Relaxed surfaces of Th2Ni2In (P4/mbm)

Miller indices refer to the conventional cell with roughly a = 7.6 Å, c = 3.8 Å. A slab's termination, or an adsorbate's site, needn't be the most stable one. Unless it was free, the lattice is the bulk crystal's, which may come from another functional.

A (201) slab (6 In, 12 Ni and 12 Th atoms), relaxed in RPBE:
30
Lattice="7.7091 0 0 0 10.785 0 0 0 22.3563" pbc="T T F"
Ni 6.593 1.878 8.157
Th 5.157 4.366 8.193
Ni 4.97 7.271 8.157
Th 6.407 9.758 8.193
In 3.833 1.174 8.419
In 0.021 6.567 8.419
Th 1.295 3.44 8.936
Th 2.559 8.832 8.936
Ni 0.936 0.458 9.136
Ni 2.918 5.851 9.136
Ni 6.761 4.48 10.466
Ni 4.803 9.872 10.466
Th 6.361 1.574 10.809
Th 5.202 6.966 10.809
In 3.855 3.838 11.178
In 0 9.23 11.178
Th 2.507 0.71 11.547
Th 1.348 6.102 11.547
Ni 0.948 3.196 11.89
Ni 2.906 8.588 11.89
Ni 4.791 1.825 13.22
Ni 6.773 7.217 13.22
Th 6.414 4.236 13.42
Th 5.15 9.628 13.42
In 7.688 1.109 13.937
In 3.876 6.501 13.937
Ni 2.739 0.405 14.199
Th 2.552 3.31 14.163
Ni 1.116 5.797 14.199
Th 1.302 8.702 14.163

A (201) slab with N added as an adsorbate (6 In, 1 N, 12 Ni and 12 Th atoms), relaxed in RPBE with the first 16 atoms held:
31
Lattice="7.7091 0 0 0 10.785 0 0 0 22.3563" pbc="T T F"
Ni 6.593 1.878 6.907
Th 5.157 4.366 6.943
Ni 4.97 7.271 6.907
Th 6.407 9.758 6.943
In 3.833 1.174 7.169
In 0.021 6.567 7.169
Th 1.295 3.44 7.686
Th 2.559 8.832 7.686
Ni 0.936 0.458 7.886
Ni 2.918 5.851 7.886
Ni 6.761 4.48 9.216
Ni 4.803 9.872 9.216
Th 6.361 1.574 9.559
Th 5.202 6.966 9.559
In 3.855 3.838 9.928
In 0 9.23 9.928
Th 2.513 0.705 10.268
Th 1.341 6.083 10.328
Ni 0.96 3.137 10.5
Ni 2.916 8.581 10.583
Ni 6.793 7.274 11.924
Ni 4.805 1.678 11.953
Th 5.144 9.595 12.151
Th 6.509 4.206 12.379
In 7.678 0.995 12.585
In 3.832 6.474 12.647
Ni 2.721 0.348 12.92
Th 1.343 8.724 12.906
Th 2.399 3.326 13.052
Ni 1.102 6.025 13.052
N 0.552 4.218 13.688
